Relaxed structures from a DFT study of interstitial H near the interface of SiO2 on Si(111)

They can include metastable forms and reference structures, such as a clean host or a free molecule. Learned potentials proposed many of the starting structures, and made any amorphous part.

A periodic cell (H7O85Si182, charge -1), relaxed in r2SCAN:
274
Lattice="11.5491 0 0 0 13.3358 0 -0.2515 0.7446 30.4363" pbc="T T T"
Si 9.536 3.647 0.538
Si 7.609 0.19 0.632
Si 1.959 3.48 0.713
Si 0.033 6.905 0.731
Si 3.765 6.943 0.749
Si 1.873 10.263 0.685
Si 5.612 10.344 0.699
Si 9.57 10.253 0.658
Si 3.783 0.374 0.757
Si 5.668 3.582 0.807
Si 7.609 6.855 0.849
Si 11.442 0.297 0.885
Si 7.652 2.458 1.375
Si 11.459 2.567 1.392
Si 7.584 9.162 1.352
Si 1.876 12.498 1.387
Si 1.907 5.733 1.485
Si 9.604 5.815 1.476
Si 11.495 9.145 1.465
Si 3.762 9.158 1.523
Si 5.676 12.536 1.504
Si 9.517 12.453 1.451
Si 5.66 5.8 1.571
Si 3.806 2.491 1.733
H 11.498 0.299 2.648
Si 7.65 2.467 3.768
Si 11.475 2.483 3.757
Si 1.872 5.776 3.849
Si 9.595 5.801 3.833
Si 11.481 9.143 3.821
Si 7.616 9.161 3.753
Si 1.843 12.502 3.75
Si 9.547 12.476 3.79
Si 5.687 5.818 3.904
Si 3.779 9.164 3.869
Si 5.691 12.49 3.86
Si 3.794 2.486 4.025
Si 1.821 1.36 4.613
Si 9.566 1.362 4.567
Si 7.646 4.694 4.582
Si 11.494 4.679 4.638
Si 1.853 8.017 4.598
Si 9.538 8.04 4.577
Si 5.713 8.056 4.62
Si 3.748 11.397 4.63
Si 7.626 11.364 4.6
Si 11.48 11.38 4.566
Si 5.746 1.365 4.654
Si 3.781 4.716 4.712
Si 9.559 1.368 6.936
Si 7.647 4.704 6.946
Si 11.48 11.371 6.932
Si 1.839 1.358 6.978
Si 5.733 1.361 7
Si -0.058 4.708 6.983
Si 3.784 4.71 7.04
Si 1.858 8.03 6.954
Si 9.552 8.042 6.953
Si 5.718 8.052 6.979
Si 3.781 11.375 6.986
Si 7.629 11.357 6.96
Si 9.56 3.588 7.738
Si 1.842 10.253 7.738
Si 7.65 0.24 7.756
Si 11.461 0.245 7.762
Si 3.781 0.264 7.772
Si 1.85 3.582 7.774
Si 5.731 3.593 7.755
Si 3.785 6.941 7.768
Si 7.633 6.925 7.759
Si 11.481 6.933 7.753
Si 5.707 10.269 7.775
Si 9.561 10.263 7.751
Si 3.785 0.264 10.141
Si 1.859 3.589 10.123
Si 5.74 3.594 10.101
Si 9.561 3.597 10.09
Si -0.053 6.936 10.113
Si 3.789 6.931 10.116
Si 7.635 6.93 10.129
Si 1.838 10.243 10.095
Si 5.713 10.265 10.13
Si 9.565 10.264 10.121
Si 7.641 13.577 10.11
Si 11.46 13.579 10.125
Si -0.081 2.478 10.882
Si 3.807 2.512 10.887
Si 7.655 2.462 10.883
Si 1.87 5.813 10.909
Si 5.701 5.805 10.908
Si 9.573 5.823 10.881
Si -0.079 9.141 10.943
Si 3.771 9.155 10.88
Si 7.643 9.161 10.916
Si 1.844 12.459 10.878
Si 5.715 12.482 10.929
Si 9.536 12.475 10.954
Si -0.073 2.482 13.227
Si 3.824 2.539 13.235
Si 7.671 2.459 13.233
Si 9.592 5.828 13.23
Si 3.769 9.152 13.221
Si 1.837 12.442 13.226
Si 1.886 5.813 13.274
Si 5.696 5.795 13.271
Si -0.09 9.131 13.322
Si 7.649 9.165 13.28
Si 5.715 12.484 13.298
Si 9.512 12.483 13.332
Si 1.893 1.367 13.848
Si 7.672 4.693 13.937
Si 5.724 1.401 14.023
Si -0.045 4.698 14.028
Si 5.702 8.043 13.955
Si 3.773 11.358 14.029
Si 9.58 1.384 14.118
Si 1.874 8.033 14.059
Si 9.52 8.009 14.132
Si -0.113 11.369 14.072
Si 3.777 4.725 14.187
Si 7.598 11.352 14.194
Si 1.933 1.343 16.133
Si 7.701 4.66 16.252
Si 5.698 8.042 16.274
Si 5.721 1.413 16.367
Si -0.01 4.71 16.379
Si 1.889 8.038 16.416
Si 3.744 11.345 16.379
Si 11.379 11.361 16.432
Si 9.611 1.407 16.514
Si 9.484 7.944 16.529
Si 3.779 4.731 16.64
Si 7.556 11.33 16.623
Si 3.804 13.586 17.041
Si 1.771 10.277 17.108
Si 0.071 13.619 17.076
Si 1.821 3.447 17.166
Si 5.81 3.641 17.165
Si 9.621 3.679 17.243
Si 7.456 6.791 17.164
Si -0.032 6.928 17.178
Si 7.613 13.645 17.178
Si 3.857 7.05 17.32
Si 5.559 10.156 17.287
Si 9.498 10.156 17.322
H 3.756 13.625 18.521
O 1.535 2.986 18.746
O 6.926 6.471 18.721
O 1.651 10.322 18.743
O 0.542 13.783 18.661
O 7.424 0.541 18.804
O 6.158 3.873 18.774
O 9.735 3.915 18.884
O 4.136 7.443 18.927
O 5.241 9.854 18.904
O 9.565 9.926 18.972
Si 0.162 6.837 19.509
Si 1.193 1.626 19.564
Si 6.571 5.175 19.659
H 1.197 5.852 19.902
Si 4.534 8.73 19.869
O 10.241 6.296 20.04
O 0.594 8.3 20.123
O 7.98 11.663 20.056
Si 9.528 4.835 20.216
Si 1.61 9.575 20.166
Si 8.024 13.27 20.159
O 2.523 1.075 20.298
Si 8.906 10.379 20.379
O 9.534 13.784 20.364
O 7.935 4.906 20.484
O 3.136 9.196 20.54
O 0.114 1.918 20.726
O 5.313 5.385 20.668
O 5.53 8.496 21.148
O 7.988 9.248 21.071
O 1.111 10.661 21.245
O 10.046 10.752 21.441
O 7.179 13.752 21.412
Si 10.63 0.907 21.452
O 10.174 4.18 21.523
O 4.754 1.382 21.56
Si 3.156 1.455 21.728
Si -0.123 11.31 22.043
O -0.147 12.924 21.968
O 2.713 2.959 22.149
Si 6.704 9.179 22.06
Si 5.186 5.531 22.276
Si 6.03 0.883 22.402
O 1.373 6.839 22.604
O 6.295 10.657 22.588
O 9.998 1.802 22.652
O 6.63 6.126 22.675
O 3.929 6.458 22.741
Si 10.435 3.361 22.878
O 2.631 13.778 22.887
H 0.607 7.269 22.991
O 5.116 4.123 23.068
O 6.635 2.043 23.331
O 0.424 3.418 23.276
O 5.576 13.012 23.347
Si 1.992 3.393 23.543
O 7.078 8.434 23.47
Si 2.551 6.358 23.613
O -0.008 10.854 23.573
Si 6.038 11.578 23.891
Si 7.005 6.913 24.022
Si 6.002 3.284 24.126
O 9.682 4.053 24.108
O 2.45 4.822 24.071
Si 2.266 0.718 24.455
O 8.409 6.355 24.635
O 2.361 2.311 24.684
O 0.747 13.629 24.749
O 7.216 4.083 24.798
O 4.817 11.05 24.801
O 7.344 11.737 24.845
O 2.297 10.896 24.944
H 9.869 13.099 24.926
O 2.393 7.165 25.015
Si 0.717 10.593 24.984
Si 8.637 4.787 25.067
O 5.775 6.625 25.058
O 5.032 2.812 25.324
O 0.591 9.025 25.299
O 3.316 13.254 25.387
Si 3.549 11.663 25.596
Si 11.105 13.07 25.706
Si 1.483 7.944 26.103
O 0.02 11.548 26.081
Si 7.55 11.977 26.44
O 9.106 4.666 26.604
Si 5.714 6.241 26.642
O 7.528 13.547 26.81
Si 5.053 3.211 26.896
O 8.95 11.292 26.879
O 5.754 4.671 27.002
O 0.358 7.124 26.956
O 10.92 13.937 27.039
O 7.046 6.956 27.167
O 2.484 8.603 27.192
O 3.765 11.425 27.182
O 4.357 6.788 27.29
O 6.369 11.265 27.252
O 3.583 3.273 27.527
O 5.87 2.083 27.696
O 8.422 2.45 27.768
O 10.899 3.128 27.84
O 10.634 9.358 27.778
Si 7.281 1.348 27.938
Si 9.398 3.715 27.892
O 1.524 1.749 27.97
Si 3.771 8.087 28.034
O 4.919 9.217 28.017
Si 5.033 10.826 28.006
O 9.478 7.036 28.088
Si 10.916 7.774 28.074
Si 9.306 10.252 28.066
Si -0.076 1.633 28.154
O 8.062 9.213 28.178
Si 7.975 7.603 28.284
Si 2.672 2.624 28.688
O 9.166 4.463 29.312
O 7.304 0.725 29.422
O 9.444 11.071 29.442
O 0.025 7.604 29.529
O 3.381 7.705 29.538
O 5.084 11.347 29.52
O 11.056 1.1 29.602
O 3.54 1.593 29.598
O 2.015 3.841 29.555
H 1.639 10.912 29.63
O 7.281 7.235 29.676
H 5.256 4.36 29.76

A periodic cell (H7O85Si182, charge +1), relaxed in HSE06:
274
Lattice="11.5491 0 0 0 13.3358 0 -0.2515 0.7446 30.4363" pbc="T T T"
Si 9.548 3.611 0.542
Si 7.614 0.214 0.638
Si 11.37 0.304 0.601
Si 3.846 0.412 0.714
Si 1.968 3.46 0.732
Si 0.022 6.884 0.73
Si 3.761 6.915 0.729
Si 1.851 10.161 0.664
Si 9.575 10.243 0.667
Si 5.607 10.322 0.678
Si 5.674 3.581 0.83
Si 7.616 6.837 0.846
Si 1.854 12.488 1.001
Si 7.654 2.461 1.403
Si 11.474 2.5 1.429
Si 7.584 9.151 1.352
Si 1.897 5.718 1.487
Si 9.609 5.788 1.483
Si 3.771 9.133 1.529
Si 11.469 9.117 1.501
Si 5.688 12.507 1.499
Si 9.534 12.454 1.469
Si 5.66 5.801 1.584
Si 3.808 2.488 1.761
H 1.779 12.625 2.579
Si 7.652 2.472 3.789
Si 11.462 2.486 3.812
Si 1.874 5.762 3.849
Si 9.587 5.789 3.838
Si 7.616 9.149 3.751
Si 11.48 9.113 3.849
Si 9.536 12.489 3.826
Si 5.686 5.811 3.914
Si 3.771 9.123 3.872
Si 5.704 12.507 3.855
Si 3.808 2.479 4.051
Si 1.844 12.479 4.206
Si 9.553 1.367 4.625
Si 7.642 4.693 4.609
Si 1.85 7.996 4.63
Si 5.717 8.046 4.641
Si 9.528 8.027 4.601
Si 7.62 11.351 4.607
Si 1.822 1.424 4.724
Si 5.756 1.364 4.689
Si 3.779 4.714 4.734
Si 11.491 4.687 4.652
Si 3.828 11.337 4.68
Si 11.407 11.326 4.662
Si 5.735 1.358 7.031
Si 9.554 1.366 6.986
Si 7.642 4.7 6.968
Si 11.486 4.694 7.002
Si 1.856 8.014 6.981
Si 5.715 8.044 6.997
Si 9.544 8.03 6.974
Si 3.781 11.366 7.042
Si 7.632 11.359 6.973
Si 11.463 11.36 7.019
Si 1.834 1.367 7.077
Si 3.784 4.706 7.06
Si 7.646 0.234 7.786
Si 11.45 0.243 7.812
Si 3.789 0.261 7.809
Si 1.85 3.601 7.819
Si 5.729 3.591 7.777
Si 9.553 3.589 7.765
Si 3.786 6.935 7.789
Si 7.626 6.918 7.782
Si 11.474 6.923 7.768
Si 1.839 10.234 7.769
Si 9.539 10.243 7.79
Si 5.717 10.257 7.796
Si 5.736 3.59 10.119
Si 9.556 3.595 10.112
Si -0.059 6.928 10.127
Si 3.787 6.926 10.133
Si 7.628 6.925 10.147
Si 1.834 10.236 10.122
Si 7.637 13.572 10.135
Si 3.784 0.26 10.172
Si 1.855 3.592 10.159
Si 5.712 10.263 10.15
Si 9.555 10.257 10.152
Si 11.452 13.576 10.167
Si -0.087 2.479 10.901
Si 3.806 2.511 10.904
Si 7.65 2.459 10.896
Si 1.866 5.816 10.927
Si 5.696 5.8 10.922
Si 9.566 5.821 10.894
Si 3.771 9.149 10.89
Si 7.636 9.152 10.935
Si 1.841 12.453 10.896
Si 5.713 12.479 10.949
Si -0.086 9.133 10.956
Si 9.528 12.469 10.977
Si -0.079 2.482 13.24
Si 3.822 2.538 13.248
Si 7.666 2.456 13.242
Si 9.586 5.826 13.239
Si 3.765 9.15 13.227
Si 1.833 12.439 13.239
Si 1.88 5.813 13.285
Si 5.69 5.791 13.279
Si -0.097 9.127 13.332
Si 7.643 9.162 13.293
Si 5.711 12.483 13.312
Si 9.505 12.48 13.348
Si 1.889 1.367 13.846
Si 7.666 4.69 13.937
Si 5.72 1.399 14.031
Si -0.052 4.699 14.03
Si 5.696 8.039 13.953
Si 3.77 11.354 14.031
Si 9.575 1.382 14.122
Si 1.868 8.031 14.059
Si 9.515 8.006 14.137
Si -0.117 11.367 14.075
Si 3.771 4.725 14.191
Si 7.591 11.349 14.199
Si 1.933 1.346 16.128
Si 7.694 4.657 16.248
Si 5.693 8.043 16.266
Si 5.717 1.413 16.372
Si -0.018 4.714 16.375
Si 1.881 8.036 16.409
Si 3.738 11.344 16.374
Si 11.374 11.363 16.431
Si 9.608 1.409 16.51
Si 9.479 7.942 16.527
Si 3.772 4.736 16.633
Si 7.549 11.332 16.617
Si 3.8 13.583 17.03
Si 1.764 10.274 17.096
Si 0.071 13.625 17.066
Si 1.815 3.452 17.152
Si 5.8 3.644 17.158
Si 9.616 3.68 17.236
Si 7.449 6.79 17.15
Si -0.038 6.927 17.174
Si 7.612 13.646 17.174
Si 3.853 7.055 17.31
Si 5.556 10.157 17.275
Si 9.49 10.159 17.309
H 3.748 13.615 18.509
O 0.546 0.464 18.643
O 1.523 2.999 18.727
O 6.917 6.471 18.699
O 1.646 10.305 18.725
O 7.436 0.54 18.795
O 6.139 3.884 18.762
O 9.725 3.916 18.871
O 4.138 7.452 18.908
O 5.242 9.855 18.884
O 9.553 9.934 18.952
Si 1.202 1.637 19.547
Si 0.172 6.823 19.506
Si 6.563 5.182 19.645
H 1.214 5.841 19.878
Si 4.538 8.736 19.853
O 10.26 6.274 20.041
O 0.608 8.285 20.111
O 8.004 11.681 20.057
Si 9.521 4.828 20.206
Si 1.615 9.563 20.15
Si 8.039 13.285 20.154
O 2.553 1.107 20.254
Si 8.909 10.382 20.364
O 9.54 13.815 20.356
O 7.929 4.917 20.459
O 3.142 9.198 20.52
O 0.142 1.905 20.727
O 5.311 5.393 20.66
O 7.979 9.259 21.046
O 5.53 8.509 21.134
O 1.117 10.651 21.223
Si 10.647 0.901 21.444
O 10.056 10.719 21.427
O 7.195 13.766 21.406
O 4.777 1.393 21.537
O 10.131 4.156 21.521
Si 3.181 1.469 21.687
O -0.156 12.899 21.94
Si 6.709 9.181 22.043
Si -0.119 11.289 22.017
O 2.724 2.958 22.137
Si 5.185 5.527 22.267
Si 6.038 0.88 22.388
O 1.376 6.789 22.595
O 6.304 10.646 22.601
O 10.039 1.787 22.663
O 6.628 6.117 22.668
O 3.932 6.447 22.755
O 2.666 13.773 22.831
Si 10.44 3.355 22.87
O 5.125 4.116 23.05
H 0.58 7.17 22.965
O 0.432 3.463 23.244
O 6.625 2.026 23.346
O 5.584 13.003 23.324
O 7.105 8.427 23.441
Si 1.993 3.39 23.521
O 0.006 10.831 23.548
Si 2.55 6.332 23.612
Si 6.037 11.578 23.887
Si 7.023 6.914 23.996
Si 6.003 3.284 24.111
O 9.697 4.027 24.123
O 2.471 4.8 24.084
Si 2.269 0.697 24.383
O 8.421 6.346 24.613
O 0.751 13.578 24.627
O 2.33 2.284 24.651
O 7.218 4.08 24.783
O 4.819 11.056 24.803
O 7.328 11.749 24.866
H 9.851 13.084 24.858
Si 8.638 4.782 25.043
O 5.801 6.651 25.049
O 2.364 7.145 25.012
Si 0.715 10.576 24.961
O 2.297 10.862 24.954
O 5.036 2.842 25.327
O 0.57 9.019 25.309
O 3.29 13.241 25.351
Si 3.538 11.66 25.577
Si 11.113 13.059 25.592
O 0.009 11.555 26.038
Si 1.465 7.932 26.093
Si 7.533 11.983 26.453
O 9.066 4.68 26.602
Si 5.728 6.277 26.624
O 7.516 13.549 26.843
O 10.984 0.66 26.891
Si 5.079 3.255 26.884
O 8.932 11.304 26.911
O 5.772 4.713 27.004
O 0.342 7.126 26.968
O 7.036 7.017 27.171
O 2.461 8.584 27.194
O 3.755 11.451 27.173
O 4.364 6.807 27.273
O 6.362 11.269 27.279
O 3.606 3.313 27.528
O 5.914 2.149 27.702
O 10.938 3.192 27.729
O 8.488 2.427 27.789
O 10.625 9.371 27.797
Si 7.299 1.373 27.941
Si 9.418 3.73 27.859
Si -0.063 1.694 27.996
O 1.543 1.759 28.021
Si 3.757 8.086 28.018
O 4.882 9.235 28.03
Si 5.008 10.839 27.995
O 9.47 7.049 28.103
Si 10.905 7.786 28.073
Si 9.305 10.267 28.085
Si 7.971 7.622 28.295
O 8.067 9.233 28.255
Si 2.704 2.663 28.678
O 9.245 4.419 29.324
O 7.307 0.77 29.442
O 10.929 1.144 29.416
O 0.005 7.621 29.54
O 3.386 7.691 29.531
O 9.475 11.088 29.467
O 5.05 11.351 29.522
O 3.604 1.641 29.576
O 2.029 3.844 29.58
H 1.613 10.785 29.614
O 7.287 7.217 29.685
H 5.258 4.341 29.788

A periodic cell (H7O85Si182, net moment 1 μB), relaxed in HSE06:
274
Lattice="11.5491 0 0 0 13.3358 0 -0.2515 0.7446 30.4363" pbc="T T T"
Si 9.562 3.587 0.544
Si 7.609 0.203 0.642
Si 11.392 0.279 0.552
Si 1.852 10.141 0.58
Si 3.809 0.379 0.656
Si 1.974 3.457 0.736
Si 0.021 6.881 0.742
Si 3.765 6.918 0.746
Si 9.579 10.236 0.68
Si 5.605 10.313 0.693
Si 5.666 3.562 0.841
Si 1.846 12.456 0.817
Si 7.617 6.826 0.858
Si 7.656 2.451 1.404
Si 11.488 2.468 1.425
Si 7.586 9.143 1.364
Si 1.899 5.713 1.493
Si 9.612 5.77 1.484
Si 3.753 9.139 1.532
Si 11.488 9.12 1.497
Si 5.668 12.508 1.489
Si 9.546 12.456 1.46
Si 5.659 5.786 1.593
Si 3.8 2.444 1.751
H 1.833 12.491 2.501
Si 7.655 2.462 3.792
Si 11.48 2.47 3.81
Si 9.591 5.784 3.841
Si 7.618 9.145 3.762
Si 11.486 9.127 3.848
Si 9.552 12.476 3.822
Si 1.877 5.761 3.855
Si 5.687 5.806 3.923
Si 3.771 9.138 3.877
Si 5.691 12.493 3.851
Si 3.796 2.461 4.044
Si 1.853 12.469 4.173
Si 9.563 1.357 4.616
Si 7.645 4.685 4.608
Si 11.495 4.673 4.648
Si 1.852 7.999 4.626
Si 5.712 8.045 4.641
Si 9.539 8.026 4.597
Si 7.622 11.354 4.599
Si 1.825 1.389 4.733
Si 5.752 1.354 4.679
Si 3.779 4.698 4.728
Si 3.812 11.344 4.708
Si 11.432 11.335 4.676
Si 5.734 1.349 7.024
Si 9.56 1.357 6.98
Si -0.058 4.688 7
Si 7.645 4.693 6.968
Si 1.858 8.014 6.979
Si 5.718 8.042 6.999
Si 9.547 8.026 6.973
Si 11.454 11.347 7.017
Si 3.797 11.352 7.049
Si 7.634 11.351 6.97
Si 1.836 1.371 7.071
Si 3.784 4.699 7.057
Si 7.648 0.228 7.778
Si 11.457 0.233 7.805
Si 3.786 0.253 7.802
Si 1.853 3.595 7.828
Si 5.729 3.582 7.772
Si 9.558 3.58 7.76
Si 3.788 6.929 7.784
Si 7.63 6.912 7.778
Si 11.478 6.918 7.764
Si 1.841 10.235 7.764
Si 9.538 10.237 7.799
Si 5.726 10.252 7.812
Si 5.737 3.585 10.115
Si 9.559 3.589 10.108
Si -0.056 6.923 10.124
Si 3.788 6.922 10.13
Si 7.631 6.921 10.146
Si 1.836 10.231 10.116
Si 7.639 13.567 10.129
Si 3.787 0.256 10.166
Si 1.857 3.594 10.165
Si 9.551 10.249 10.159
Si 5.723 10.254 10.161
Si 11.455 13.571 10.159
Si -0.084 2.473 10.9
Si 3.807 2.506 10.903
Si 7.652 2.454 10.892
Si 1.868 5.815 10.931
Si 5.698 5.795 10.919
Si 9.569 5.815 10.892
Si 3.773 9.145 10.888
Si 7.64 9.143 10.95
Si 1.844 12.449 10.892
Si 5.716 12.474 10.947
Si -0.084 9.129 10.954
Si 9.53 12.465 10.974
Si -0.077 2.478 13.239
Si 3.823 2.535 13.247
Si 7.668 2.453 13.238
Si 9.588 5.822 13.237
Si 3.767 9.146 13.225
Si 1.835 12.436 13.235
Si 1.882 5.813 13.288
Si 5.692 5.787 13.277
Si -0.094 9.123 13.33
Si 7.645 9.154 13.302
Si 5.713 12.48 13.31
Si 9.506 12.478 13.344
Si 1.891 1.363 13.847
Si 7.668 4.686 13.936
Si 5.722 1.397 14.031
Si -0.05 4.696 14.031
Si 5.696 8.034 13.956
Si 3.772 11.351 14.028
Si 9.576 1.38 14.121
Si 1.87 8.03 14.063
Si 9.519 8.001 14.14
Si -0.116 11.364 14.073
Si 3.772 4.722 14.193
Si 7.594 11.346 14.2
Si 1.933 1.344 16.13
Si 7.694 4.656 16.247
Si 5.693 8.041 16.269
Si 5.718 1.412 16.372
Si -0.017 4.711 16.377
Si 1.883 8.036 16.412
Si 3.739 11.342 16.371
Si 11.375 11.362 16.428
Si 9.608 1.408 16.509
Si 9.483 7.94 16.528
Si 3.773 4.735 16.635
Si 7.551 11.331 16.618
Si 3.802 13.58 17.031
Si 7.452 6.79 17.15
Si 1.765 10.274 17.096
Si 0.07 13.623 17.067
Si 1.816 3.45 17.157
Si 5.801 3.644 17.161
Si 9.615 3.68 17.237
Si -0.035 6.924 17.178
Si 7.613 13.645 17.174
Si 3.854 7.055 17.314
Si 5.557 10.157 17.274
Si 9.493 10.156 17.31
H 3.752 13.609 18.51
O 0.539 0.461 18.647
O 1.522 2.995 18.732
O 6.922 6.472 18.701
O 1.643 10.309 18.726
O 7.436 0.542 18.797
O 6.142 3.885 18.766
O 9.721 3.918 18.874
O 4.137 7.456 18.913
O 5.241 9.86 18.886
O 9.559 9.928 18.955
Si 1.199 1.633 19.55
Si 0.171 6.825 19.508
Si 6.563 5.186 19.645
H 1.212 5.844 19.889
Si 4.535 8.743 19.855
O 10.258 6.277 20.045
O 8.013 11.68 20.05
O 0.607 8.287 20.114
Si 1.611 9.568 20.15
Si 9.519 4.83 20.208
Si 8.039 13.283 20.154
O 2.549 1.098 20.256
Si 8.912 10.38 20.364
O 9.537 13.821 20.363
O 7.927 4.92 20.465
O 3.138 9.204 20.521
O 0.142 1.902 20.734
O 5.308 5.404 20.655
O 7.975 9.262 21.047
O 5.524 8.522 21.139
O 1.114 10.657 21.221
O 10.054 10.715 21.432
O 7.19 13.749 21.407
Si 10.644 0.903 21.451
O 4.776 1.385 21.533
O 10.131 4.158 21.521
Si 3.18 1.46 21.688
O -0.166 12.898 21.948
Si 6.704 9.193 22.046
Si -0.121 11.288 22.024
O 2.723 2.949 22.138
Si 5.178 5.539 22.262
Si 6.039 0.881 22.388
O 1.361 6.784 22.608
O 6.307 10.663 22.598
O 10.036 1.793 22.668
O 6.615 6.139 22.664
O 3.92 6.451 22.751
O 2.671 13.763 22.832
Si 10.438 3.362 22.875
O 5.123 4.123 23.035
H 0.574 7.174 22.987
O 0.431 3.462 23.243
O 6.632 2.041 23.323
O 5.589 13.016 23.34
O 7.096 8.442 23.445
Si 1.992 3.383 23.523
Si 2.543 6.328 23.618
O 0.011 10.822 23.55
Si 6.042 11.586 23.893
Si 7.013 6.928 23.998
Si 6.003 3.293 24.097
O 9.698 4.044 24.124
O 2.474 4.792 24.08
Si 2.27 0.687 24.384
O 2.325 2.274 24.649
O 8.416 6.361 24.601
O 0.753 13.562 24.617
O 7.217 4.095 24.76
O 4.82 11.056 24.798
O 7.335 11.75 24.868
H 9.857 13.078 24.864
Si 8.632 4.798 25.04
O 2.357 7.134 25.019
Si 0.719 10.57 24.966
O 2.301 10.857 24.955
O 5.795 6.661 25.051
O 5.034 2.841 25.304
O 0.574 9.012 25.31
O 3.291 13.235 25.353
Si 3.542 11.654 25.583
Si 11.119 13.056 25.598
O 0.013 11.549 26.04
Si 1.461 7.924 26.105
Si 7.537 11.983 26.46
O 9.044 4.705 26.598
Si 5.722 6.273 26.626
O 7.519 13.548 26.844
O 11.006 0.664 26.886
Si 5.064 3.25 26.866
O 8.934 11.302 26.914
O 5.766 4.705 26.983
O 0.333 7.121 26.971
O 7.033 7.004 27.175
O 2.459 8.573 27.202
O 3.761 11.444 27.175
O 4.358 6.797 27.276
O 6.36 11.266 27.271
O 3.582 3.322 27.484
O 5.898 2.139 27.675
O 10.927 3.211 27.656
O 8.465 2.447 27.754
Si 9.41 3.739 27.845
O 10.62 9.363 27.798
Si 7.291 1.381 27.936
Si -0.08 1.722 27.991
Si 3.758 8.078 28.028
O 4.886 9.224 28.011
Si 5.014 10.828 28
O 1.525 1.782 28.056
O 9.463 7.045 28.109
Si 10.9 7.779 28.086
Si 9.3 10.261 28.092
O 8.059 9.227 28.239
Si 7.965 7.617 28.301
Si 2.708 2.69 28.675
O 9.257 4.404 29.32
O 7.302 0.789 29.437
O 10.822 1.234 29.387
O 3.663 1.707 29.546
O 0.001 7.61 29.546
O 3.4 7.688 29.541
O 9.462 11.075 29.473
O 5.066 11.327 29.525
O 2.043 3.881 29.571
H 1.624 10.538 29.567
O 7.279 7.221 29.69
H 5.265 4.34 29.796
